Relaxed structures from a DFT study of an N dangling bond (backed by three Ga) near the interface of Si3N4 on the polar faces of GaN

They can include metastable forms and reference structures, such as a clean host or a free molecule. Learned potentials proposed many of the starting structures, and made any amorphous part.

A reaction's end (Ga75H22N146Si50, net moment 1 μB), relaxed in r2SCAN:
293
Lattice="11.4786 0 0 -0.4415 11.4701 0 -0.2932 -0.2245 23.9293" pbc="T T T"
H 7.3 10.275 0.021
N 10.176 1.233 0.441
N 0.046 6.63 0.54
N 9.189 4.406 0.685
N 7.001 1.97 0.793
N 3.849 2.723 0.842
N 0.76 3.584 0.841
N 6.142 4.99 0.762
N 10.59 9.647 0.792
N 4.313 11.095 0.782
N 3.069 5.784 0.866
N 8.32 7.365 0.924
N 5.281 8.087 0.899
N 2.188 8.871 0.851
N 7.448 10.404 1.011
N 1.7 0.465 1.111
Ga 8.746 2.5 1.25
Ga 10.155 7.92 1.3
Ga 9.306 10.904 1.274
Ga 6.573 0.269 1.44
Ga 0.327 1.76 1.405
Ga 5.716 3.189 1.41
Ga 10.949 4.914 1.418
Ga 4.765 6.271 1.416
Ga 1.789 7.035 1.363
Ga 0.785 10.092 1.441
Ga 3.49 0.936 1.507
Ga 2.587 4.1 1.469
Ga 7.863 5.58 1.455
Ga 3.935 9.339 1.504
Ga 7.023 8.618 1.564
N 8.807 2.511 3.269
N 10.977 4.839 3.34
N 10.114 7.843 3.318
N 9.223 10.95 3.309
N 6.544 0.202 3.396
N 3.491 0.959 3.43
N 0.364 1.749 3.355
N 5.665 3.267 3.369
N 2.579 4.009 3.41
N 7.884 5.555 3.377
N 4.824 6.322 3.386
N 1.703 7.1 3.353
N 3.927 9.37 3.421
N 0.848 10.148 3.407
N 7.014 8.617 3.469
Ga 1.695 0.463 4.028
Ga 10.085 1.23 4.001
Ga 7.024 2 3.96
Ga 3.916 2.757 4.043
Ga 0.81 3.53 4.009
Ga 9.219 4.275 3.981
Ga 6.116 5.039 4.02
Ga 3.033 5.819 3.986
Ga -0.049 6.615 4.016
Ga 8.371 7.341 4.016
Ga 2.144 8.864 4.037
Ga 10.529 9.649 3.955
Ga 7.474 10.433 4.007
Ga 5.248 8.086 4.062
Ga 4.369 11.155 4.07
N 7.015 1.991 5.931
N 9.223 4.279 5.933
N 3.03 5.809 5.95
N 10.539 9.653 5.933
N 1.698 0.469 5.982
N 10.103 1.231 5.964
N 3.911 2.75 5.986
N 0.817 3.516 5.959
N 6.123 5.037 5.962
N -0.055 6.586 5.967
N 8.35 7.348 5.962
N 5.235 8.099 5.995
N 2.141 8.879 5.982
N 7.46 10.419 5.963
N 4.352 11.165 6.008
Ga 6.572 0.213 6.605
Ga 3.459 0.972 6.635
Ga 0.384 1.74 6.637
Ga 8.771 2.498 6.589
Ga 5.685 3.249 6.597
Ga 2.584 4.031 6.607
Ga 10.985 4.796 6.594
Ga 7.893 5.559 6.565
Ga 4.792 6.303 6.602
Ga 1.719 7.088 6.599
Ga 10.112 7.884 6.598
Ga 7.014 8.628 6.579
Ga 3.905 9.373 6.62
Ga 0.813 10.153 6.625
Ga 9.226 10.912 6.609
N 8.764 2.499 8.541
N 5.673 3.239 8.546
N 10.998 4.792 8.545
N 7.886 5.567 8.502
N 4.794 6.29 8.548
N 1.724 7.091 8.54
N 7.002 8.629 8.523
N 6.554 0.198 8.565
N 3.453 0.971 8.585
N 0.395 1.732 8.606
N 2.583 4.021 8.563
N 10.116 7.908 8.551
N 3.899 9.36 8.557
N 0.823 10.152 8.597
N 9.221 10.911 8.571
Ga 9.21 4.303 9.129
Ga -0.049 6.604 9.14
Ga 8.342 7.357 9.121
Ga 5.241 8.084 9.143
Ga 10.09 1.229 9.199
Ga 6.999 1.981 9.193
Ga 3.904 2.755 9.223
Ga 0.838 3.518 9.248
Ga 6.135 5.02 9.159
Ga 3.019 5.803 9.203
Ga 2.14 8.862 9.226
Ga 7.451 10.399 9.189
Ga 4.325 11.143 9.182
Ga 1.713 0.445 9.29
Ga 10.551 9.682 9.286
N 8.349 7.377 11.035
N 10.067 1.242 11.138
N 9.202 4.339 11.052
N 6.145 4.985 11.108
N 3.009 5.802 11.147
N -0.056 6.635 11.059
N 5.248 8.046 11.078
N 4.28 11.094 11.116
N 6.996 1.96 11.159
N 3.9 2.759 11.177
N 0.831 3.527 11.243
N 2.149 8.833 11.181
N 7.434 10.394 11.157
N 1.723 0.429 11.272
N 10.558 9.744 11.32
Ga 6.48 0.154 11.716
Ga 8.777 2.564 11.698
Ga 10.963 4.868 11.654
Ga 7.875 5.622 11.714
Ga 4.801 6.25 11.706
Ga 10.095 7.898 11.732
Ga 7.001 8.586 11.702
Ga 5.673 3.219 11.78
Ga 1.678 7.05 11.816
Ga 3.935 9.282 11.753
Ga 3.496 0.965 11.867
Ga 0.353 1.712 11.856
Ga 2.606 4.053 11.928
Ga 9.13 10.999 11.872
Ga 0.933 10.103 12.012
H 3.78 1.123 13.45
H 0.208 1.518 13.393
N 6.101 -0.017 13.546
N 8.944 2.945 13.549
N 10.793 5.194 13.584
N 8.081 5.769 13.629
N 5.012 6.095 13.601
N 9.997 7.814 13.629
N 6.982 8.275 13.59
N 1.402 7.12 13.738
N 4.059 8.674 13.742
N 2.95 4.269 13.801
N 9.024 -0.014 13.93
N 5.579 3.129 13.866
H -0.016 4.529 14.003
N 1.571 9.808 13.957
H 6.55 3.377 14.093
Si 9.149 4.566 14.08
Si 8.399 7.412 14.144
H 4.264 9.611 14.125
Si 5.495 7.603 14.193
Si -0.218 6.829 14.262
H 0.445 2.653 14.449
Si 4.556 4.642 14.357
Si 2.385 8.327 14.479
H 9.323 10.959 14.48
Si 5.59 1.317 14.569
Si 6.958 11.163 14.616
Si 8.831 1.706 14.707
N 0.549 3.391 15.15
Si 0.893 10.588 15.249
N 7.251 1.363 15.274
Si 2.172 3.897 15.268
N 1.518 0.795 15.504
N 9.202 4.319 15.747
N 10.668 10.633 15.667
N 3.364 2.727 15.848
N 4.65 0.446 15.901
N 10.093 1.826 15.903
N 5.691 7.636 15.903
N 8.462 7.841 15.85
N 6.588 10.161 15.924
N -0.39 6.773 16.01
N 4.706 4.821 16.089
Si 10.611 3.449 16.171
N 2.804 8.028 16.167
Si -0.108 0.792 16.274
Si 3.016 1.166 16.28
H 9.042 5.107 16.36
N 1.95 5.244 16.4
Si 7.035 8.573 16.44
Si 9.798 7.564 16.887
Si 4.375 7.913 16.9
N 1.283 10.013 16.892
Si 5.267 10.852 16.913
Si 4.534 3.329 16.981
H 6.415 2.047 17.062
Si 3.445 5.381 17.204
Si 0.496 5.74 17.153
Si -0.371 10.183 17.29
N 4.245 9.565 17.525
N 11.072 4.193 17.613
Si 2.509 9.153 17.593
N 5.691 2.349 17.719
H 6.812 6.016 17.812
N 2.586 1.341 17.929
N 10.286 8.898 17.916
N -0.153 0.302 17.992
N 9.394 6.416 18.082
N 4.064 6.684 18.101
N 6.846 0.109 18.166
N 3.492 3.988 18.2
N 7.079 8.75 18.152
H 2.031 0.603 18.335
H 8.742 2.124 18.634
N 0.595 6.738 18.588
Si 7.92 5.969 18.779
Si 2.667 2.718 18.941
Si 7.359 10.346 18.874
Si 10.056 3.87 19.049
Si 5.913 1.262 19.149
N 9.637 2.188 19.114
N 8.349 4.406 19.329
N 2.122 8.829 19.324
Si 10.353 0.665 19.408
Si 10.556 6.499 19.374
N 8.966 10.655 19.489
Si 10.089 9.272 19.612
Si 6.499 8.108 19.723
Si 4.272 6.266 19.826
Si 1.599 7.258 19.938
N 4.971 -0.07 19.951
N 1.296 3.015 19.98
N 3.798 2.291 20.136
N 10.922 4.962 20.074
N 5.421 4.888 20.169
N 7.49 6.831 20.23
N 2.558 5.848 20.27
N 9.881 7.76 20.316
N 4.89 7.909 20.276
N 6.624 9.746 20.31
N 6.394 2.462 20.369
Si 7.111 4.028 20.435
N 2.133 0.308 20.505
N -0.031 9.883 20.498
Si 1.117 4.646 20.613
Si 1.71 10.049 20.554
Si 3.765 0.725 20.797
Si 4.892 3.355 20.756
Si 4.773 9.724 20.797
Si 1.114 1.581 21.05
H -0.404 10.669 21.044
N 10.977 0.919 21.125
Si 8.676 7.349 21.47
H 0.143 8.218 21.519
N 0.698 7.363 21.555
N 3.13 9.871 21.663
Si 7.244 10.066 21.917
N 8.363 0.26 22.156
N 7.361 4.295 22.173
N 0.776 4.816 22.323
N 8.116 8.684 22.313
N 4.515 3.627 22.418
N 9.549 6.012 22.36
N 5.518 10.138 22.402
H 7.563 0.8 22.508
N 4.052 0.922 22.482
Si 9.8 1.24 22.495
N 10.115 3.022 22.517
N 1.646 2.245 22.573
H 5.484 6.115 22.559
Si -0.161 6.235 22.655
Si 8.968 4.391 22.836
Si 5.787 4.722 22.942
H 0.251 10.351 22.934
H 0.81 10.85 22.943
Si 3.43 2.401 23.048
Si 0.363 3.344 23.044
Si 4.051 10.813 22.954
H 7.959 7.316 23.844
H 5.03 7.921 23.809
H 1.924 8.652 23.758

A reaction's end (Ga75H22N146Si50, net moment 1 μB), relaxed in r2SCAN:
293
Lattice="11.4786 0 0 -0.4415 11.4701 0 -0.2932 -0.2245 23.9293" pbc="T T T"
H 7.243 10.298 0.013
N 10.178 1.221 0.425
N 0.041 6.633 0.529
N 9.183 4.407 0.675
N 6.989 1.966 0.776
N 3.834 2.716 0.83
N 0.759 3.571 0.829
N 6.134 4.982 0.756
N 3.063 5.778 0.844
N 2.174 8.861 0.813
N 10.543 9.638 0.765
N 4.3 11.089 0.774
N 1.689 0.444 0.856
N 8.303 7.359 0.913
N 5.266 8.078 0.881
N 7.418 10.402 1.001
Ga 8.729 2.504 1.253
Ga 10.133 7.832 1.341
Ga 9.228 10.973 1.318
Ga 6.545 0.277 1.449
Ga 0.331 1.743 1.401
Ga 5.704 3.179 1.409
Ga 10.943 4.889 1.418
Ga 4.755 6.262 1.413
Ga 1.787 7.022 1.361
Ga 0.827 10.113 1.41
Ga 3.455 0.926 1.491
Ga 2.583 4.098 1.465
Ga 7.848 5.565 1.457
Ga 3.928 9.332 1.492
Ga 6.999 8.613 1.557
N 0.366 1.733 3.332
N 8.797 2.507 3.265
N 10.97 4.832 3.336
N 1.695 7.096 3.341
N 10.111 7.852 3.301
N 0.821 10.144 3.339
N 9.222 10.94 3.291
N 6.532 0.2 3.396
N 3.463 0.947 3.401
N 5.653 3.26 3.363
N 2.57 4.006 3.401
N 7.876 5.554 3.374
N 4.815 6.318 3.378
N 3.911 9.367 3.405
N 7.002 8.615 3.457
Ga 1.682 0.454 4.027
Ga 10.083 1.237 3.998
Ga 7.014 1.999 3.97
Ga 3.903 2.746 4.036
Ga 0.805 3.519 4.008
Ga 9.21 4.271 3.987
Ga 6.105 5.033 4.022
Ga 3.026 5.812 3.989
Ga -0.051 6.604 4.015
Ga 8.354 7.338 4.018
Ga 2.128 8.862 4.024
Ga 10.526 9.649 3.979
Ga 7.456 10.428 4.011
Ga 5.233 8.082 4.06
Ga 4.351 11.153 4.063
N 7.009 1.988 5.934
N 9.217 4.276 5.935
N 3.024 5.806 5.947
N 10.537 9.65 5.932
N 1.691 0.458 5.972
N 10.098 1.225 5.954
N 3.904 2.743 5.978
N 0.813 3.509 5.955
N 6.117 5.034 5.96
N -0.062 6.584 5.959
N 8.346 7.346 5.955
N 5.228 8.097 5.99
N 2.131 8.88 5.965
N 7.457 10.415 5.959
N 4.344 11.162 5.998
Ga 6.564 0.21 6.606
Ga 3.453 0.969 6.635
Ga 0.379 1.735 6.638
Ga 8.766 2.495 6.591
Ga 5.677 3.246 6.599
Ga 2.579 4.026 6.608
Ga 10.981 4.791 6.595
Ga 7.887 5.555 6.567
Ga 4.787 6.301 6.604
Ga 1.714 7.087 6.596
Ga 10.106 7.878 6.602
Ga 7.007 8.626 6.58
Ga 3.897 9.372 6.616
Ga 0.811 10.149 6.636
Ga 9.22 10.912 6.613
N 8.762 2.498 8.542
N 5.669 3.239 8.548
N 10.997 4.792 8.546
N 7.883 5.567 8.503
N 4.791 6.291 8.548
N 1.721 7.091 8.536
N 7 8.628 8.522
N 6.55 0.195 8.565
N 3.449 0.97 8.585
N 0.393 1.729 8.606
N 2.581 4.02 8.563
N 10.113 7.907 8.551
N 3.895 9.359 8.553
N 0.822 10.152 8.602
N 9.219 10.911 8.572
Ga 9.208 4.302 9.131
Ga -0.051 6.603 9.141
Ga 8.339 7.356 9.123
Ga 5.238 8.084 9.144
Ga 10.089 1.228 9.202
Ga 6.996 1.98 9.193
Ga 3.902 2.754 9.224
Ga 0.836 3.516 9.249
Ga 6.132 5.02 9.16
Ga 3.017 5.803 9.202
Ga 2.138 8.86 9.229
Ga 7.449 10.397 9.19
Ga 4.322 11.142 9.181
Ga 1.712 0.446 9.297
Ga 10.549 9.68 9.289
N 8.35 7.377 11.039
N 10.069 1.242 11.141
N 9.202 4.34 11.055
N 6.147 4.987 11.11
N 3.009 5.802 11.147
N -0.054 6.635 11.061
N 5.251 8.047 11.08
N 4.281 11.094 11.118
N 6.997 1.959 11.161
N 3.902 2.759 11.18
N 0.832 3.528 11.246
N 2.152 8.832 11.185
N 7.437 10.392 11.157
N 1.729 0.433 11.287
N 10.562 9.744 11.323
Ga 6.485 0.151 11.713
Ga 8.778 2.564 11.7
Ga 10.964 4.868 11.653
Ga 7.876 5.623 11.716
Ga 4.801 6.251 11.704
Ga 10.097 7.899 11.732
Ga 7.004 8.587 11.704
Ga 5.677 3.221 11.778
Ga 1.68 7.05 11.817
Ga 3.938 9.281 11.754
Ga 3.506 0.968 11.865
Ga 0.353 1.714 11.861
Ga 2.606 4.054 11.926
Ga 9.133 10.998 11.871
Ga 0.934 10.103 12.014
H 0.203 1.53 13.399
N 6.102 -0.034 13.542
H 3.85 1.144 13.463
N 8.945 2.947 13.553
N 10.795 5.196 13.588
N 8.084 5.773 13.634
N 5.014 6.096 13.602
N 10.002 7.816 13.632
N 6.987 8.277 13.595
N 1.407 7.119 13.743
N 4.064 8.672 13.748
N 2.954 4.266 13.802
N 9.021 -0.01 13.939
N 5.582 3.133 13.862
H -0.012 4.531 14.002
N 1.58 9.807 13.963
H 6.553 3.373 14.094
Si 9.151 4.568 14.082
Si 8.405 7.414 14.147
H 4.269 9.611 14.126
Si 5.5 7.602 14.193
Si -0.214 6.831 14.263
H 0.444 2.657 14.444
Si 4.562 4.64 14.351
Si 5.565 1.306 14.545
Si 2.39 8.326 14.481
H 9.321 10.961 14.482
Si 6.955 11.166 14.617
Si 8.822 1.707 14.71
N 0.553 3.388 15.154
Si 0.9 10.588 15.249
N 7.237 1.364 15.267
Si 2.177 3.892 15.265
N 1.52 0.796 15.502
N 10.673 10.631 15.671
N 3.369 2.723 15.848
N 9.204 4.322 15.75
N 4.647 0.434 15.901
N 10.089 1.826 15.909
N 5.697 7.634 15.907
N 8.473 7.85 15.856
N 6.59 10.162 15.927
N -0.382 6.779 16.014
N 4.715 4.818 16.085
Si 10.612 3.448 16.17
N 2.808 8.029 16.173
Si -0.106 0.795 16.268
Si 3.02 1.16 16.278
H 9.051 5.114 16.36
N 1.958 5.24 16.399
Si 7.041 8.576 16.437
Si 9.809 7.574 16.893
Si 4.38 7.914 16.901
N 1.293 10.021 16.896
Si 5.269 10.85 16.911
H 6.414 2.031 17.045
Si 4.544 3.325 16.973
Si 0.505 5.74 17.148
Si 3.455 5.378 17.199
Si -0.361 10.187 17.291
N 4.253 9.562 17.535
N 11.075 4.197 17.611
Si 2.515 9.155 17.595
N 5.699 2.34 17.712
H 6.811 6.036 17.837
N 2.594 1.336 17.929
N 10.308 8.905 17.936
N -0.144 0.306 17.994
N 9.4 6.425 18.086
N 4.07 6.683 18.101
N 6.859 0.105 18.169
N 3.507 3.986 18.197
N 7.09 8.752 18.152
H 2.032 0.601 18.331
H 8.75 2.13 18.614
N 0.609 6.733 18.586
Si 7.929 5.982 18.791
Si 2.676 2.719 18.929
Si 7.375 10.345 18.874
Si 10.061 3.875 19.044
Si 5.926 1.26 19.142
N 9.636 2.194 19.11
N 8.356 4.415 19.331
N 2.113 8.835 19.331
Si 10.358 0.673 19.399
Si 10.57 6.499 19.367
N 8.981 10.658 19.498
Si 10.113 9.283 19.637
Si 6.506 8.112 19.716
Si 4.28 6.265 19.821
Si 1.61 7.254 19.934
N 4.982 -0.072 19.952
N 1.3 3.019 19.96
N 3.799 2.293 20.134
N 10.929 4.964 20.073
N 5.431 4.892 20.164
N 7.503 6.85 20.247
N 2.569 5.845 20.268
N 9.906 7.759 20.314
N 4.898 7.912 20.273
N 6.642 9.743 20.314
N 6.397 2.464 20.362
Si 7.116 4.028 20.43
N 2.14 0.305 20.508
Si 1.127 4.646 20.603
N -0.025 9.877 20.593
Si 1.721 10.047 20.57
Si 4.896 3.359 20.746
Si 3.774 0.728 20.791
Si 4.787 9.725 20.796
Si 1.123 1.592 21.027
N 10.987 0.928 21.113
H -0.385 10.702 21.089
Si 8.701 7.364 21.466
H 0.166 8.214 21.514
N 0.713 7.354 21.555
N 3.14 9.868 21.673
Si 7.269 10.088 21.909
N 8.362 0.281 22.139
N 7.363 4.295 22.167
N 0.783 4.811 22.315
N 8.217 8.743 22.314
N 4.519 3.63 22.407
N 9.553 6.018 22.356
N 5.536 10.138 22.401
H 7.563 0.82 22.496
N 4.057 0.923 22.477
Si 9.805 1.251 22.479
N 10.116 3.027 22.509
N 1.652 2.249 22.551
H 5.495 6.116 22.554
Si -0.154 6.226 22.641
Si 8.966 4.393 22.83
Si 5.79 4.721 22.937
Si 3.438 2.407 23.036
Si 0.366 3.34 23.034
Si 4.063 10.816 22.951
H 1.937 8.622 23.719
H 10.169 9.39 23.673
H 1.436 0.299 23.768
H 7.953 7.288 23.832
H 5.011 7.906 23.791

A reaction's end (Ga75H22N146Si50, net moment 1 μB), relaxed in r2SCAN:
293
Lattice="11.4786 0 0 -0.4415 11.4701 0 -0.2932 -0.2245 23.9293" pbc="T T T"
H 7.233 10.3 0.022
N 10.158 1.232 0.44
N 0.029 6.626 0.541
N 9.178 4.404 0.684
N 6.988 1.966 0.798
N 3.833 2.717 0.839
N 0.757 3.565 0.835
N 6.123 4.98 0.763
N 2.16 8.863 0.85
N 4.296 11.091 0.782
N 1.691 0.432 0.887
N 3.05 5.779 0.867
N 8.293 7.35 0.923
N 5.261 8.08 0.896
N 10.537 9.631 1.03
N 7.408 10.405 1.01
Ga 8.734 2.499 1.249
Ga 10.122 7.814 1.34
Ga 9.218 10.98 1.308
Ga 6.523 0.274 1.448
Ga 0.397 1.682 1.369
Ga 5.687 3.173 1.408
Ga 10.945 4.871 1.419
Ga 4.746 6.263 1.414
Ga 1.777 7.033 1.369
Ga 3.381 0.909 1.469
Ga 2.577 4.088 1.466
Ga 7.837 5.557 1.458
Ga 3.916 9.339 1.497
Ga 0.855 10.183 1.453
Ga 6.997 8.615 1.56
N 0.349 1.744 3.345
N 8.791 2.506 3.269
N 10.963 4.831 3.34
N 10.097 7.834 3.323
N 9.205 10.946 3.31
N 6.525 0.198 3.402
N 3.474 0.952 3.417
N 5.649 3.261 3.369
N 2.565 4.003 3.408
N 7.868 5.548 3.379
N 4.809 6.317 3.385
N 1.687 7.091 3.356
N 3.907 9.365 3.417
N 0.822 10.131 3.414
N 6.997 8.613 3.464
Ga 1.681 0.464 4.007
Ga 10.084 1.241 3.998
Ga 7.008 1.997 3.959
Ga 3.898 2.739 4.033
Ga 0.798 3.512 4.002
Ga 9.205 4.268 3.982
Ga 6.096 5.03 4.021
Ga 3.019 5.807 3.985
Ga -0.056 6.599 4.022
Ga 8.342 7.332 4.021
Ga 2.126 8.856 4.039
Ga 10.518 9.645 3.973
Ga 7.446 10.428 4.011
Ga 5.226 8.082 4.06
Ga 4.34 11.158 4.063
N 7.002 1.987 5.931
N 9.209 4.274 5.934
N 3.016 5.804 5.949
N 10.521 9.647 5.938
N 1.683 0.462 5.974
N 10.088 1.225 5.961
N 3.897 2.744 5.982
N 0.804 3.511 5.957
N 6.109 5.032 5.962
N -0.071 6.581 5.967
N 8.336 7.343 5.961
N 5.221 8.095 5.993
N 2.127 8.873 5.982
N 7.446 10.414 5.962
N 4.337 11.159 6.005
Ga 6.554 0.209 6.602
Ga 3.442 0.967 6.629
Ga 0.373 1.734 6.631
Ga 8.756 2.493 6.588
Ga 5.668 3.244 6.594
Ga 2.571 4.024 6.604
Ga 10.973 4.788 6.594
Ga 7.878 5.552 6.565
Ga 4.778 6.299 6.601
Ga 1.707 7.083 6.6
Ga 10.097 7.878 6.602
Ga 6.998 8.624 6.579
Ga 3.891 9.371 6.618
Ga 0.801 10.151 6.622
Ga 9.21 10.91 6.611
N 8.752 2.496 8.539
N 5.661 3.236 8.544
N 10.986 4.789 8.544
N 7.874 5.564 8.501
N 4.782 6.287 8.547
N 1.711 7.087 8.539
N 6.991 8.626 8.522
N 6.542 0.194 8.563
N 3.44 0.967 8.582
N 0.383 1.728 8.602
N 2.571 4.018 8.561
N 10.103 7.904 8.551
N 3.887 9.356 8.555
N 0.811 10.148 8.594
N 9.209 10.908 8.571
Ga 9.199 4.299 9.128
Ga -0.061 6.6 9.14
Ga 8.329 7.353 9.121
Ga 5.228 8.081 9.142
Ga 10.079 1.226 9.197
Ga 6.987 1.978 9.19
Ga 3.892 2.75 9.22
Ga 0.827 3.514 9.245
Ga 6.122 5.016 9.157
Ga 3.008 5.799 9.201
Ga 2.128 8.858 9.223
Ga 7.438 10.396 9.188
Ga 4.313 11.141 9.179
Ga 1.701 0.442 9.287
Ga 10.54 9.679 9.285
N 8.339 7.375 11.034
N 10.057 1.24 11.136
N 9.192 4.338 11.05
N 6.135 4.982 11.107
N 2.999 5.8 11.145
N -0.066 6.633 11.058
N 5.239 8.044 11.076
N 4.27 11.092 11.114
N 6.986 1.958 11.156
N 3.89 2.756 11.174
N 0.822 3.525 11.241
N 2.139 8.83 11.179
N 7.424 10.392 11.156
N 1.712 0.427 11.27
N 10.548 9.741 11.318
Ga 6.47 0.152 11.714
Ga 8.767 2.562 11.696
Ga 10.954 4.865 11.652
Ga 7.865 5.62 11.713
Ga 4.791 6.249 11.704
Ga 10.085 7.896 11.731
Ga 6.992 8.585 11.7
Ga 5.662 3.216 11.776
Ga 1.669 7.048 11.815
Ga 3.926 9.28 11.75
Ga 3.485 0.963 11.866
Ga 0.344 1.71 11.855
Ga 2.597 4.051 11.925
Ga 9.12 10.998 11.869
Ga 0.923 10.101 12.01
H 3.767 1.12 13.447
H 0.198 1.52 13.392
N 6.096 -0.015 13.545
N 8.936 2.946 13.546
N 10.785 5.193 13.583
N 8.073 5.769 13.628
N 5.006 6.095 13.599
N 9.989 7.813 13.627
N 6.976 8.276 13.588
N 1.395 7.119 13.737
N 4.053 8.673 13.74
N 2.945 4.269 13.799
N 9.019 -0.014 13.928
N 5.573 3.128 13.863
H -0.023 4.529 14.001
N 1.566 9.807 13.954
H 6.545 3.376 14.086
Si 9.141 4.566 14.078
Si 8.391 7.411 14.143
H 4.257 9.611 14.123
Si 5.489 7.603 14.191
Si -0.225 6.829 14.26
H 0.441 2.657 14.448
Si 4.551 4.642 14.354
Si 2.378 8.327 14.477
H 9.319 10.96 14.477
Si 5.588 1.318 14.569
Si 6.954 11.164 14.615
Si 8.826 1.707 14.705
N 0.545 3.394 15.151
Si 0.891 10.591 15.245
N 7.247 1.364 15.274
Si 2.169 3.898 15.267
N 1.518 0.798 15.497
N 9.194 4.32 15.746
N 10.666 10.638 15.661
N 3.362 2.73 15.846
N 8.455 7.841 15.849
N 4.648 0.449 15.899
N 10.089 1.83 15.899
N 5.687 7.638 15.901
N 6.585 10.163 15.924
N -0.396 6.774 16.008
N 4.705 4.824 16.085
Si 10.605 3.453 16.17
N 2.799 8.029 16.165
Si -0.11 0.798 16.267
Si 3.014 1.168 16.276
H 9.032 5.109 16.358
N 1.948 5.246 16.398
Si 7.03 8.576 16.439
Si 9.793 7.566 16.884
Si 4.37 7.916 16.898
N 1.28 10.016 16.889
Si 5.264 10.855 16.912
Si 4.534 3.332 16.978
H 6.416 2.048 17.061
Si 3.444 5.383 17.201
Si 0.494 5.744 17.15
Si -0.374 10.189 17.284
N 4.242 9.568 17.52
N 11.066 4.202 17.61
Si 2.506 9.156 17.59
N 5.691 2.352 17.717
H 6.803 6.033 17.837
N 2.584 1.341 17.925
N 10.28 8.904 17.907
N -0.155 0.31 17.984
N 9.389 6.424 18.086
N 4.063 6.686 18.099
N 6.842 0.11 18.168
N 3.493 3.991 18.196
N 7.076 8.755 18.152
H 2.026 0.605 18.33
H 8.739 2.133 18.626
N 0.595 6.745 18.585
Si 7.919 5.981 18.794
Si 2.667 2.721 18.934
Si 7.359 10.351 18.876
Si 10.054 3.878 19.048
Si 5.906 1.265 19.149
N 9.633 2.197 19.106
N 8.348 4.416 19.336
N 2.13 8.831 19.322
Si 10.354 0.676 19.401
Si 10.558 6.506 19.371
N 8.967 10.663 19.484
Si 10.091 9.281 19.601
Si 6.497 8.114 19.72
Si 4.272 6.268 19.823
Si 1.602 7.262 19.934
N 4.971 -0.075 19.952
N 1.295 3.022 19.962
N 3.808 2.289 20.119
N 10.922 4.97 20.073
N 5.422 4.892 20.168
N 7.493 6.85 20.247
N 2.557 5.853 20.269
N 9.889 7.771 20.313
N 4.89 7.913 20.274
N 6.634 9.745 20.318
N 6.394 2.464 20.369
Si 7.109 4.028 20.437
N 2.138 0.314 20.512
N -0.022 9.9 20.465
Si 1.718 10.056 20.549
Si 1.119 4.648 20.609
Si 3.771 0.731 20.799
Si 4.889 3.359 20.755
Si 4.772 9.726 20.803
Si 1.12 1.592 21.047
H -0.389 10.693 21.003
N 10.979 0.933 21.116
Si 8.688 7.366 21.471
H 0.145 8.228 21.508
N 0.696 7.372 21.555
N 3.128 9.871 21.668
Si 7.25 10.085 21.92
N 8.358 0.275 22.145
N 7.357 4.295 22.175
N 0.769 4.826 22.32
N 8.177 8.726 22.33
N 4.508 3.63 22.413
N 9.543 6.021 22.361
N 5.519 10.139 22.405
H 7.558 0.819 22.489
N 4.07 0.933 22.476
Si 9.8 1.249 22.49
N 1.663 2.288 22.539
N 10.115 3.027 22.518
H 5.487 6.116 22.563
Si -0.167 6.237 22.646
Si 8.964 4.391 22.835
Si 5.779 4.718 22.942
H -0.477 10.077 22.903
Si 3.42 2.4 23.047
Si 0.373 3.348 23.041
Si 4.041 10.819 22.959
H 0 10.629 23.09
H 7.944 7.287 23.842
H 5.006 7.912 23.805
H 1.903 8.657 23.756
